Relaxed point defects in GaSc3O6 (Ia-3)

Each is one defect in a periodic cell, named by the atoms that it adds and removes. Nearby atoms may have rearranged, and its site needn't be the most stable one. Unless it was free, the lattice is the bulk crystal's, which may come from another functional.

One interstitial Ga atom (Ga9O48Sc24, charge +2, atomic moments summing to 0.8 μB), loosely relaxed in r2SCAN:
81
Lattice="0 0 -9.6992 0 9.6992 0 9.6992 0 0" pbc="T T T"
Sc 4.883 2.413 -9.387
Sc 9.689 7.313 -9.349
O 3.416 1.03 -8.774
O 0.926 3.415 -8.67
O 8.906 1.408 -8.578
O 6.447 3.663 -8.6
O 1.549 6.096 -8.598
O 8.083 8.477 -8.588
O 5.944 6.377 -8.545
O 3.741 8.056 -8.543
Ga 1.376 1.376 -8.329
O 1.125 8.897 -8.288
O 6.1 1.102 -8.154
O 3.704 3.797 -8.186
O 8.525 5.95 -8.153
Sc 0.314 4.88 -7.286
Sc 5.263 4.872 -7.284
Ga 2.487 7.216 -7.258
Ga 7.233 7.234 -7.276
Sc 4.511 9.653 -7.319
Ga 7.218 2.442 -7.214
Sc 9.16 9.552 -7.176
Ga 2.773 2.771 -6.929
O 8.519 3.724 -6.404
O 3.693 5.892 -6.385
O 6.002 8.592 -6.406
O 1.033 0.926 -6.287
O 8.058 1.156 -5.962
O 3.799 1.514 -6
O 5.894 3.315 -6.009
O 1.101 6.442 -6.037
O 8.521 8.059 -5.972
O 3.297 8.516 -5.975
O 1.516 3.701 -5.903
O 6.394 6.013 -5.944
Sc 9.655 2.38 -5.192
Sc 4.853 7.262 -5.212
Sc 2.416 0.312 -4.82
Sc 7.265 4.488 -4.85
Sc 2.419 5.261 -4.828
Sc 7.231 9.306 -4.813
Sc 9.696 7.286 -4.474
Sc 4.876 2.416 -4.441
O 6.38 1.155 -3.759
O 3.318 3.691 -3.81
O 8.137 6.027 -3.767
O 8.595 3.295 -3.701
O 3.759 6.392 -3.688
O 5.937 8.134 -3.673
O 1.549 8.523 -3.749
O 1.104 1.546 -3.602
O 3.665 1.1 -3.258
O 6.015 3.756 -3.309
O 1.158 5.941 -3.322
O 8.537 8.617 -3.285
Ga 7.235 2.425 -2.47
Ga 2.446 2.488 -2.488
Sc 9.309 4.887 -2.473
Ga 2.428 7.231 -2.466
Sc 4.492 4.852 -2.439
Ga 7.28 7.277 -2.424
Sc 0.353 9.686 -2.384
Sc 5.228 9.693 -2.414
O 8.479 1.113 -1.619
O 1.16 3.736 -1.645
O 6.03 5.935 -1.566
O 3.731 8.518 -1.641
O 5.952 1.545 -1.177
O 3.728 3.296 -1.185
O 8.061 3.728 -1.183
O 8.62 6.415 -1.166
O 1.115 8.08 -1.222
O 3.297 5.999 -1.108
O 6.418 8.534 -1.083
O 1.409 1.119 -0.792
Sc 9.555 2.525 -0.544
Sc 4.89 7.229 -0.394
Sc 2.527 9.156 -0.145
Sc 7.317 0.35 -0.013
Sc 2.383 4.508 -0.047
Sc 7.289 5.226 -0.007

O in place of one Sc atom (Ga8O49Sc23, charge +1, atomic moments summing to 1.8 μB), loosely relaxed in r2SCAN:
80
Lattice="0 0 -9.6992 0 9.6992 0 9.6992 0 0" pbc="T T T"
Sc 2.392 9.367 -9.695
Sc 9.684 7.263 -9.384
Sc 4.838 2.379 -9.287
O 3.203 1.248 -8.667
O 6.392 3.672 -8.593
O 1.51 5.977 -8.649
O 8.175 8.513 -8.642
O 8.598 1.543 -8.535
O 1.092 3.28 -8.53
O 5.925 6.397 -8.54
O 3.744 8.115 -8.359
O 6.104 1.125 -8.152
O 3.676 3.778 -8.158
O 8.515 5.922 -8.177
O 1.18 8.556 -8.15
Sc 0.324 4.789 -7.29
Sc 5.193 4.832 -7.279
Ga 2.25 7.107 -7.292
Ga 7.311 7.246 -7.325
O 4.044 9.057 -7.32
Sc 9.327 9.694 -7.278
Ga 2.434 2.427 -7.243
Ga 7.265 2.428 -7.227
O 1.127 1.082 -6.406
O 8.505 3.749 -6.398
O 3.637 5.978 -6.403
O 6.126 8.532 -6.415
O 3.308 8.568 -6.157
O 5.939 3.322 -6.011
O 1.037 6.367 -6.021
O 8.599 8.143 -6.031
O 8.148 1.168 -5.942
O 3.627 1.749 -5.93
O 1.495 3.701 -5.928
O 6.38 6.009 -5.935
Sc 9.688 2.427 -5.215
Sc 4.907 7.239 -5.225
Sc 2.437 0.49 -4.884
Sc 7.269 4.477 -4.828
Sc 2.41 5.196 -4.829
Sc 7.282 9.377 -4.838
Sc 4.834 2.427 -4.503
Sc 0.006 7.285 -4.483
O 8.159 6.03 -3.771
O 1.643 8.534 -3.835
O 6.405 1.18 -3.741
O 1.112 1.567 -3.687
O 8.604 3.299 -3.677
O 3.29 3.705 -3.73
O 3.77 6.422 -3.69
O 5.945 8.159 -3.702
O 3.685 1.095 -3.273
O 6.018 3.767 -3.287
O 1.177 5.959 -3.293
O 8.559 8.623 -3.322
Sc 0.393 0.01 -2.461
Ga 7.3 7.278 -2.457
Sc 5.217 0.021 -2.421
Ga 2.446 2.439 -2.417
Ga 7.266 2.424 -2.42
Sc 4.483 4.837 -2.417
Sc 9.343 4.84 -2.437
Ga 2.447 7.286 -2.429
O 8.55 1.083 -1.567
O 1.174 3.748 -1.552
O 6.029 5.95 -1.563
O 3.706 8.628 -1.441
O 3.775 3.292 -1.159
O 8.602 6.387 -1.192
O 1.1 8.164 -1.203
O 1.557 1.165 -1.092
O 5.946 1.536 -1.148
O 8.153 3.671 -1.093
O 3.326 6.044 -1.068
O 6.435 8.517 -1.133
Sc 9.693 2.421 -0.371
Sc 4.939 7.25 -0.415
Sc 7.298 0.342 -0.029
Sc 2.44 4.457 -0.012
Sc 7.268 5.181 -0.014

O in place of one Sc atom (Ga8O49Sc23, charge -1), loosely relaxed in r2SCAN:
80
Lattice="0 0 -9.6992 0 9.6992 0 9.6992 0 0" pbc="T T T"
Sc 7.258 0.39 -9.658
Sc 7.27 5.203 -9.688
Sc 2.414 9.426 -9.642
Sc 9.684 7.281 -9.368
Sc 4.843 2.342 -9.259
O 3.151 1.34 -8.76
O 8.683 1.523 -8.554
O 6.404 3.719 -8.597
O 1.506 5.979 -8.649
O 8.168 8.518 -8.625
O 1.075 3.32 -8.548
O 5.935 6.415 -8.524
O 3.688 8.068 -8.375
O 6.104 1.135 -8.195
O 3.686 3.81 -8.159
O 8.515 5.952 -8.148
O 1.164 8.562 -8.147
Ga 2.45 2.404 -7.297
Ga 7.236 2.375 -7.283
Sc 0.32 4.792 -7.292
Sc 5.216 4.829 -7.279
Ga 2.262 7.104 -7.287
Ga 7.288 7.297 -7.276
O 3.846 9.118 -7.332
Sc 9.334 9.691 -7.28
O 1.142 1.083 -6.42
O 8.502 3.724 -6.425
O 3.653 5.951 -6.387
O 6.144 8.498 -6.321
O 3.273 8.508 -6.115
O 8.154 1.163 -5.953
O 5.944 3.292 -6.017
O 1.05 6.347 -6.009
O 8.694 8.155 -6.013
O 3.617 1.753 -5.935
O 1.499 3.695 -5.941
O 6.396 5.951 -5.93
Sc 4.951 7.266 -5.258
Sc 9.691 2.417 -5.24
Sc 2.446 0.467 -4.906
Sc 7.265 9.326 -4.886
Sc 7.276 4.449 -4.849
Sc 2.425 5.196 -4.832
Sc 4.84 2.409 -4.514
Sc 0.014 7.28 -4.469
O 6.403 1.166 -3.763
O 8.16 6.01 -3.767
O 1.635 8.534 -3.812
O 1.115 1.555 -3.718
O 8.616 3.287 -3.684
O 3.302 3.701 -3.74
O 3.764 6.43 -3.68
O 5.943 8.14 -3.654
O 3.686 1.082 -3.287
O 6.023 3.763 -3.296
O 1.184 5.953 -3.281
O 8.554 8.593 -3.302
Sc 0.384 0.007 -2.458
Sc 5.23 0.014 -2.416
Ga 2.454 2.429 -2.421
Ga 7.263 2.408 -2.427
Sc 9.339 4.837 -2.436
Sc 4.491 4.851 -2.417
Ga 2.455 7.301 -2.407
Ga 7.294 7.283 -2.438
O 8.534 1.097 -1.583
O 1.184 3.75 -1.57
O 6.027 5.959 -1.541
O 3.707 8.65 -1.431
O 5.933 1.548 -1.179
O 3.787 3.314 -1.181
O 8.611 6.39 -1.186
O 1.105 8.17 -1.185
O 1.527 1.161 -1.148
O 8.154 3.683 -1.096
O 3.33 6.052 -1.058
O 6.43 8.527 -1.096
Sc 0.002 2.414 -0.389
Sc 4.928 7.284 -0.373
Sc 2.453 4.447 -0.01

O in place of one Sc atom (Ga8O49Sc23, charge -3), loosely relaxed in r2SCAN:
80
Lattice="0 0 -9.6992 0 9.6992 0 9.6992 0 0" pbc="T T T"
Sc 2.441 4.486 -9.683
Sc 7.278 5.226 -9.673
Sc 7.225 0.38 -9.633
Sc 2.552 9.382 -9.57
Sc 0.033 7.299 -9.321
Sc 4.806 2.343 -9.214
O 3.101 1.384 -8.669
O 3.453 7.608 -8.69
O 4.392 8.777 -8.659
O 6.405 3.733 -8.586
O 1.49 6.002 -8.588
O 8.168 8.53 -8.601
O 8.668 1.537 -8.536
O 1.051 3.353 -8.52
O 5.954 6.408 -8.534
O 6.109 1.176 -8.164
O 3.685 3.842 -8.152
O 8.512 5.972 -8.121
O 1.17 8.63 -8.103
Sc 9.328 0.015 -7.262
Ga 2.419 2.441 -7.252
Ga 7.244 2.412 -7.264
Sc 0.33 4.845 -7.264
Sc 5.22 4.873 -7.269
Ga 7.249 7.313 -7.267
Ga 2.326 7.282 -7.134
O 1.121 1.101 -6.384
O 8.503 3.748 -6.393
O 3.67 5.907 -6.344
O 6.134 8.551 -6.34
O 5.938 3.318 -6.002
O 1.051 6.366 -5.976
O 8.695 8.18 -5.989
O 8.149 1.188 -5.927
O 3.595 1.805 -5.907
O 1.488 3.712 -5.913
O 6.403 5.991 -5.933
O 3.182 8.449 -5.902
Sc 4.827 7.38 -5.3
Sc 0.001 2.421 -5.195
Sc 2.482 0.378 -4.954
Sc 7.253 9.325 -4.883
Sc 7.26 4.483 -4.842
Sc 2.437 5.211 -4.816
Sc 4.827 2.414 -4.501
Sc 0.01 7.299 -4.441
O 6.412 1.174 -3.749
O 1.113 1.55 -3.681
O 8.607 3.305 -3.661
O 3.293 3.694 -3.716
O 8.155 6.021 -3.742
O 3.774 6.403 -3.678
O 5.925 8.156 -3.679
O 1.541 8.542 -3.733
O 3.697 1.075 -3.298
O 6.025 3.754 -3.286
O 1.173 5.948 -3.269
O 8.535 8.606 -3.279
Sc 5.232 0.002 -2.425
Ga 2.453 2.398 -2.406
Ga 7.259 2.408 -2.4
Sc 4.484 4.846 -2.412
Sc 9.338 4.843 -2.41
Ga 2.453 7.298 -2.41
Ga 7.286 7.291 -2.432
Sc 0.401 9.697 -2.406
O 6.049 5.947 -1.557
O 3.696 8.594 -1.589
O 8.529 1.102 -1.546
O 1.173 3.745 -1.548
O 5.911 1.544 -1.153
O 3.771 3.294 -1.157
O 8.638 6.391 -1.154
O 1.557 1.147 -1.106
O 8.156 3.681 -1.074
O 3.298 5.986 -1.124
O 1.128 8.165 -1.13
O 6.469 8.536 -1.132
Sc 0.023 2.403 -0.363
Sc 4.9 7.295 -0.395

O in place of one Sc atom (Ga8O49Sc23, charge -5), loosely relaxed in r2SCAN:
80
Lattice="0 0 -9.6992 0 9.6992 0 9.6992 0 0" pbc="T T T"
Sc 7.254 5.234 -9.672
Sc 7.108 0.374 -9.6
Sc 2.449 4.439 -9.648
Sc 2.661 9.36 -9.605
Sc 0.023 7.306 -9.312
Sc 4.721 2.085 -9.216
O 6.438 3.75 -8.564
O 1.434 5.954 -8.633
O 3.516 7.75 -8.631
O 8.132 8.534 -8.582
O 2.947 1.291 -8.501
O 8.65 1.527 -8.519
O 1.022 3.342 -8.488
O 5.945 6.432 -8.521
O 3.682 3.751 -8.122
O 8.496 5.976 -8.103
O 1.118 8.606 -8.093
O 6.133 1.215 -8.025
Sc 9.311 0.006 -7.257
Sc 5.215 4.838 -7.292
Sc 0.322 4.861 -7.271
Ga 7.233 7.311 -7.254
Ga 2.395 2.435 -7.177
Ga 7.263 2.453 -7.245
Ga 2.4 7.308 -7.23
O 8.504 3.751 -6.362
O 3.676 5.884 -6.37
O 1.097 1.063 -6.313
O 6.097 8.549 -6.341
O 5.921 3.332 -5.97
O 1.086 6.374 -6.008
O 8.654 8.157 -5.991
O 8.151 1.185 -5.88
O 1.472 3.696 -5.899
O 6.401 5.983 -5.934
O 3.189 8.431 -5.862
O 3.587 1.797 -5.838
Sc 4.819 7.362 -5.275
Sc 9.69 2.393 -5.168
Sc 2.488 0.351 -4.91
Sc 7.24 4.493 -4.831
Sc 2.461 5.193 -4.845
Sc 7.21 9.323 -4.848
Sc 0.007 7.296 -4.478
Sc 4.838 2.402 -4.45
O 1.502 8.513 -3.758
O 6.401 1.168 -3.709
O 1.105 1.539 -3.658
O 3.278 3.676 -3.69
O 8.162 6.012 -3.736
O 3.795 6.304 -3.7
O 5.914 8.141 -3.672
O 8.607 3.304 -3.636
O 3.689 1.073 -3.251
O 6.025 3.793 -3.299
O 1.175 5.916 -3.297
O 8.54 8.601 -3.313
Ga 2.448 2.386 -2.388
Ga 7.323 2.423 -2.398
Sc 4.479 4.824 -2.36
Sc 9.351 4.843 -2.373
Ga 2.414 7.2 -2.433
Ga 7.274 7.28 -2.445
Sc 0.406 9.661 -2.384
Sc 5.179 0.043 -2.237
O 3.653 8.403 -1.785
O 8.579 1.072 -1.529
O 1.18 3.731 -1.532
O 6.014 5.946 -1.519
O 6.096 1.754 -1.169
O 8.641 6.379 -1.158
O 6.579 8.486 -1.163
O 1.579 1.133 -1.107
O 3.755 3.225 -1.122
O 3.277 5.927 -1.089
O 1.118 8.133 -1.134
O 8.223 3.704 -1.038
Sc 0.027 2.367 -0.34
Sc 4.847 7.413 -0.331
O 4.699 0.086 -0.183

O in place of one Sc atom (Ga8O49Sc23, charge +2, atomic moments summing to 2.6 μB), loosely relaxed in r2SCAN:
80
Lattice="0 0 -9.6992 0 9.6992 0 9.6992 0 0" pbc="T T T"
Sc 9.666 7.254 -9.38
Sc 4.834 2.432 -9.319
O 3.149 1.257 -8.649
O 6.384 3.638 -8.604
O 1.504 5.984 -8.649
O 8.168 8.512 -8.643
O 8.569 1.554 -8.528
O 1.079 3.295 -8.517
O 5.919 6.37 -8.544
O 3.755 8.134 -8.361
O 3.663 3.784 -8.172
O 8.503 5.919 -8.174
O 6.092 1.145 -8.125
O 1.173 8.551 -8.149
Sc 0.312 4.807 -7.28
Sc 5.188 4.83 -7.269
Ga 2.248 7.107 -7.289
Ga 7.298 7.236 -7.333
O 4.083 9.04 -7.311
Sc 9.312 9.695 -7.274
Ga 2.386 2.485 -7.219
Ga 7.293 2.451 -7.198
O 1.119 1.095 -6.402
O 8.509 3.761 -6.378
O 3.637 5.979 -6.411
O 6.128 8.555 -6.437
O 3.335 8.568 -6.162
O 3.649 1.729 -6.01
O 5.947 3.321 -6.01
O 1.033 6.375 -6.018
O 8.567 8.137 -6.031
O 8.149 1.177 -5.926
O 1.492 3.711 -5.914
O 6.379 6.011 -5.941
Sc 9.685 2.431 -5.191
Sc 4.916 7.242 -5.227
Sc 2.431 0.474 -4.895
Sc 7.263 4.49 -4.82
Sc 2.416 5.207 -4.829
Sc 7.288 9.38 -4.821
Sc 4.854 2.428 -4.512
Sc 9.698 7.283 -4.483
O 3.302 3.693 -3.752
O 8.16 6.031 -3.768
O 1.647 8.533 -3.844
O 6.408 1.181 -3.72
O 1.121 1.561 -3.672
O 8.601 3.302 -3.667
O 3.78 6.42 -3.699
O 5.946 8.17 -3.701
O 3.691 1.088 -3.313
O 6.014 3.754 -3.287
O 1.178 5.961 -3.295
O 8.569 8.631 -3.315
Sc 0.404 0.005 -2.459
Ga 7.301 7.273 -2.461
Sc 5.207 0.015 -2.415
Ga 2.454 2.439 -2.432
Ga 7.277 2.425 -2.413
Sc 4.486 4.844 -2.436
Sc 9.349 4.841 -2.435
Ga 2.452 7.274 -2.443
O 8.574 1.076 -1.554
O 1.176 3.735 -1.56
O 6.03 5.941 -1.568
O 3.702 8.613 -1.446
O 3.773 3.292 -1.165
O 8.598 6.38 -1.19
O 1.097 8.15 -1.206
O 5.955 1.533 -1.125
O 8.158 3.663 -1.089
O 3.324 6.04 -1.075
O 6.437 8.512 -1.137
O 1.609 1.167 -1.049
Sc 9.698 2.426 -0.356
Sc 4.942 7.242 -0.414
Sc 7.323 0.322 -0.05
Sc 2.42 4.469 -0.022
Sc 7.274 5.174 -0.021
Sc 2.373 9.302 -0.013

O in place of one Sc atom (Ga8O49Sc23, charge -2, atomic moments summing to 0.9 μB), loosely relaxed in r2SCAN:
80
Lattice="0 0 -9.6992 0 9.6992 0 9.6992 0 0" pbc="T T T"
Sc 2.446 4.487 -9.685
Sc 7.277 5.235 -9.678
Sc 2.46 9.36 -9.661
Sc 7.245 0.38 -9.644
Sc 0.017 7.283 -9.32
Sc 4.876 2.375 -9.248
O 3.16 1.281 -8.674
O 6.401 3.738 -8.595
O 1.506 5.999 -8.581
O 3.526 7.683 -8.611
O 8.175 8.529 -8.607
O 8.663 1.546 -8.531
O 1.097 3.306 -8.516
O 5.942 6.426 -8.54
O 4.364 8.854 -8.494
O 6.106 1.175 -8.179
O 3.687 3.783 -8.154
O 8.514 5.96 -8.125
O 1.181 8.62 -8.129
Sc 9.332 0.013 -7.263
Ga 7.248 2.406 -7.257
Sc 0.336 4.827 -7.265
Sc 5.213 4.868 -7.265
Ga 7.263 7.306 -7.257
Ga 2.434 2.443 -7.227
Ga 2.3 7.268 -7.117
O 1.133 1.096 -6.394
O 8.508 3.74 -6.398
O 3.659 5.895 -6.355
O 6.121 8.542 -6.356
O 5.941 3.315 -6.011
O 1.031 6.351 -5.973
O 8.689 8.175 -5.997
O 8.152 1.18 -5.932
O 3.613 1.775 -5.923
O 1.492 3.705 -5.908
O 6.397 5.987 -5.941
O 3.163 8.429 -5.889
Sc 4.82 7.373 -5.298
Sc 0.001 2.415 -5.196
Sc 2.485 0.367 -4.949
Sc 7.243 9.327 -4.893
Sc 7.26 4.486 -4.848
Sc 2.431 5.208 -4.813
Sc 4.828 2.415 -4.508
Sc 0.004 7.3 -4.441
O 6.41 1.18 -3.757
O 1.112 1.551 -3.677
O 8.608 3.307 -3.664
O 3.292 3.694 -3.718
O 8.15 6.026 -3.744
O 3.769 6.404 -3.668
O 5.915 8.161 -3.68
O 1.541 8.542 -3.722
O 3.693 1.078 -3.294
O 6.021 3.763 -3.291
O 1.171 5.95 -3.265
O 8.526 8.617 -3.289
Sc 0.38 0.007 -2.424
Sc 5.234 0.016 -2.436
Ga 2.445 2.412 -2.422
Ga 7.265 2.42 -2.416
Sc 4.483 4.849 -2.415
Sc 9.335 4.849 -2.412
Ga 2.449 7.293 -2.42
Ga 7.282 7.296 -2.444
O 6.038 5.958 -1.556
O 8.532 1.11 -1.548
O 1.173 3.754 -1.537
O 3.694 8.616 -1.537
O 5.932 1.555 -1.167
O 3.764 3.287 -1.151
O 8.627 6.401 -1.16
O 1.553 1.158 -1.089
O 8.153 3.692 -1.074
O 3.313 6.01 -1.098
O 1.109 8.162 -1.143
O 6.457 8.541 -1.13
Sc 0.003 2.42 -0.363
Sc 4.92 7.301 -0.409

O in place of one Sc atom (Ga8O49Sc23, charge -4, atomic moments summing to 0.9 μB), loosely relaxed in r2SCAN:
80
Lattice="0 0 -9.6992 0 9.6992 0 9.6992 0 0" pbc="T T T"
Sc 2.438 4.461 -9.65
Sc 7.257 5.219 -9.67
Sc 7.207 0.382 -9.648
Sc 2.559 9.352 -9.518
Sc 0.013 7.289 -9.306
Sc 4.722 2.179 -9.24
O 6.412 3.713 -8.581
O 1.433 5.957 -8.614
O 3.506 7.739 -8.614
O 8.139 8.53 -8.586
O 2.987 1.309 -8.508
O 8.646 1.534 -8.519
O 1.032 3.34 -8.486
O 5.946 6.41 -8.513
O 6.091 1.156 -8.143
O 3.681 3.77 -8.135
O 8.49 5.967 -8.1
O 1.11 8.602 -8.083
Sc 9.305 0.002 -7.251
Ga 7.235 2.418 -7.269
Sc 0.316 4.85 -7.257
Sc 5.217 4.833 -7.28
Ga 2.398 2.443 -7.174
Ga 2.395 7.282 -7.21
Ga 7.239 7.304 -7.249
O 8.497 3.735 -6.375
O 1.096 1.062 -6.318
O 3.682 5.868 -6.344
O 6.101 8.545 -6.35
O 5.933 3.302 -5.988
O 1.081 6.368 -5.995
O 8.661 8.157 -5.987
O 8.123 1.186 -5.916
O 1.473 3.694 -5.889
O 6.398 5.978 -5.927
O 3.184 8.427 -5.861
O 3.586 1.797 -5.842
Sc 4.818 7.366 -5.279
Sc 9.683 2.392 -5.175
Sc 2.492 0.35 -4.914
Sc 7.223 9.319 -4.865
Sc 7.249 4.486 -4.84
Sc 2.451 5.198 -4.826
Sc 4.834 2.411 -4.458
Sc 0.014 7.297 -4.464
O 6.418 1.178 -3.725
O 1.112 1.54 -3.657
O 3.287 3.687 -3.689
O 8.158 6.016 -3.735
O 3.773 6.359 -3.67
O 5.92 8.158 -3.676
O 1.532 8.514 -3.723
O 8.607 3.301 -3.641
O 6.024 3.795 -3.299
O 1.169 5.925 -3.279
O 8.548 8.608 -3.307
O 3.708 1.072 -3.248
Ga 2.45 2.387 -2.392
Ga 7.308 2.442 -2.398
Sc 4.482 4.847 -2.368
Sc 9.347 4.841 -2.381
Ga 2.407 7.218 -2.405
Ga 7.278 7.276 -2.44
Sc 0.415 9.674 -2.385
Sc 5.251 0.046 -2.315
O 3.717 8.458 -1.739
O 8.581 1.082 -1.529
O 1.181 3.736 -1.53
O 6.021 5.952 -1.513
O 6.064 1.709 -1.181
O 8.642 6.372 -1.15
O 6.582 8.5 -1.16
O 1.581 1.135 -1.092
O 3.758 3.252 -1.132
O 3.277 5.961 -1.086
O 1.137 8.137 -1.116
O 8.208 3.693 -1.046
Sc 0.038 2.383 -0.338
Sc 4.856 7.383 -0.296
O 4.596 9.695 -0.206

O in place of one Ga atom (Ga7O49Sc24, charge +1, atomic moments summing to 1.7 μB), loosely relaxed in r2SCAN:
80
Lattice="0 0 -9.6992 0 9.6992 0 9.6992 0 0" pbc="T T T"
Sc 4.834 2.458 -9.356
Sc 9.694 7.309 -9.342
O 3.555 1.029 -8.83
O 0.84 3.572 -8.693
O 6.474 3.685 -8.577
O 1.531 6.095 -8.601
O 8.144 8.553 -8.609
O 8.642 1.542 -8.511
O 5.955 6.415 -8.527
O 3.725 8.075 -8.53
O 3.813 4.02 -8.438
O 6.078 1.113 -8.12
O 8.499 5.992 -8.137
O 1.159 8.675 -8.115
Ga 7.28 2.444 -7.281
Sc 0.263 4.901 -7.332
Sc 5.242 4.857 -7.288
Ga 2.423 7.24 -7.285
Ga 7.254 7.276 -7.27
Sc 4.516 9.68 -7.306
Sc 9.278 9.658 -7.331
O 1.965 2.448 -6.801
O 1.282 1.295 -6.42
O 3.669 5.882 -6.387
O 6.032 8.574 -6.411
O 8.543 3.747 -6.338
O 5.947 3.303 -6.013
O 1.505 3.494 -5.983
O 1.07 6.279 -5.989
O 8.621 8.144 -6.022
O 3.243 8.45 -5.964
O 8.193 1.125 -5.914
O 6.402 6.028 -5.928
O 4.028 1.236 -5.841
Sc 4.845 7.261 -5.23
Sc 9.511 2.373 -5.064
Sc 2.555 0.31 -4.763
Sc 7.235 4.517 -4.822
Sc 2.473 5.247 -4.807
Sc 7.25 9.302 -4.83
Sc 4.888 2.395 -4.47
Sc 9.693 7.255 -4.484
O 3.278 3.651 -3.826
O 1.556 8.504 -3.752
O 6.434 1.16 -3.719
O 1.087 1.489 -3.728
O 8.14 6.025 -3.742
O 3.757 6.38 -3.7
O 5.912 8.146 -3.675
O 8.567 3.318 -3.638
O 6.012 3.766 -3.288
O 1.168 5.934 -3.298
O 8.519 8.589 -3.299
O 3.674 1.1 -3.208
Ga 2.408 2.405 -2.415
Ga 7.24 2.436 -2.386
Sc 4.474 4.839 -2.432
Sc 9.323 4.871 -2.403
Ga 2.409 7.268 -2.414
Ga 7.256 7.274 -2.409
Sc 0.348 9.671 -2.417
Sc 5.22 9.692 -2.381
O 1.151 3.71 -1.655
O 8.517 1.08 -1.56
O 3.674 8.575 -1.566
O 6.001 5.931 -1.546
O 5.952 1.571 -1.159
O 3.73 3.295 -1.227
O 8.601 6.408 -1.155
O 1.074 8.143 -1.174
O 1.532 1.159 -1.083
O 8.122 3.684 -1.105
O 3.26 6.022 -1.138
O 6.389 8.525 -1.069
Sc 9.676 2.43 -0.403
Sc 4.827 7.243 -0.363
Sc 7.268 0.382 -0.01
Sc 2.364 4.523 -0.035
Sc 7.271 5.219 -0.005
Sc 2.437 9.318 -0.013

O in place of one Ga atom (Ga7O49Sc24, charge -1), loosely relaxed in r2SCAN:
80
Lattice="0 0 -9.6992 0 9.6992 0 9.6992 0 0" pbc="T T T"
Sc 7.262 0.369 -9.678
Sc 7.301 5.2 -9.688
Sc 4.843 2.483 -9.375
Sc 0.011 7.275 -9.331
O 3.543 1.058 -8.848
O 0.873 3.555 -8.703
O 3.912 4.107 -8.552
O 1.574 6.079 -8.604
O 8.135 8.502 -8.63
O 8.641 1.513 -8.526
O 6.537 3.676 -8.545
O 5.984 6.42 -8.536
O 3.764 8.11 -8.518
O 1.177 8.629 -8.152
O 6.04 1.123 -8.126
O 8.547 5.938 -8.141
Sc 4.444 0.035 -7.374
Ga 7.292 2.408 -7.277
Sc 0.353 4.84 -7.331
Sc 5.228 4.855 -7.312
Ga 2.432 7.268 -7.294
Ga 7.264 7.273 -7.286
Sc 9.306 9.658 -7.273
O 2.867 2.925 -6.598
O 3.684 5.962 -6.394
O 5.996 8.628 -6.423
O 8.608 3.739 -6.335
O 0.943 0.755 -6.071
O 8.05 1.16 -5.959
O 3.5 1.73 -5.969
O 5.922 3.283 -6.009
O 1.103 6.343 -6.005
O 8.565 8.097 -6.022
O 3.328 8.589 -5.952
O 1.67 3.47 -5.903
O 6.408 6.023 -5.938
Sc 9.657 2.28 -5.192
Sc 4.862 7.296 -5.245
Sc 7.287 4.469 -4.864
Sc 7.246 9.31 -4.861
Sc 2.35 0.288 -4.79
Sc 2.469 5.243 -4.832
Sc 9.682 7.252 -4.492
Sc 4.867 2.452 -4.435
O 6.389 1.153 -3.757
O 3.326 3.698 -3.8
O 8.142 5.999 -3.758
O 8.581 3.252 -3.684
O 3.76 6.404 -3.705
O 5.934 8.136 -3.676
O 1.532 8.473 -3.721
O 1.084 1.536 -3.601
O 3.695 1.078 -3.327
O 6.019 3.759 -3.306
O 1.163 5.915 -3.323
O 8.516 8.588 -3.308
Ga 2.406 2.402 -2.431
Ga 7.276 2.404 -2.419
Sc 4.469 4.84 -2.422
Sc 9.324 4.814 -2.44
Ga 2.411 7.259 -2.418
Ga 7.268 7.26 -2.413
Sc 0.34 9.674 -2.383
Sc 5.208 9.694 -2.407
O 1.153 3.714 -1.655
O 3.678 8.58 -1.567
O 8.505 1.059 -1.548
O 6.014 5.92 -1.543
O 3.723 3.252 -1.276
O 5.958 1.559 -1.184
O 3.267 6.023 -1.15
O 8.616 6.383 -1.174
O 1.08 8.128 -1.17
O 1.518 1.145 -1.061
O 8.123 3.669 -1.124
O 6.382 8.518 -1.082
Sc 9.695 2.433 -0.373
Sc 4.834 7.232 -0.363
Sc 2.384 4.494 -0.032
Sc 2.441 9.338 -0.013
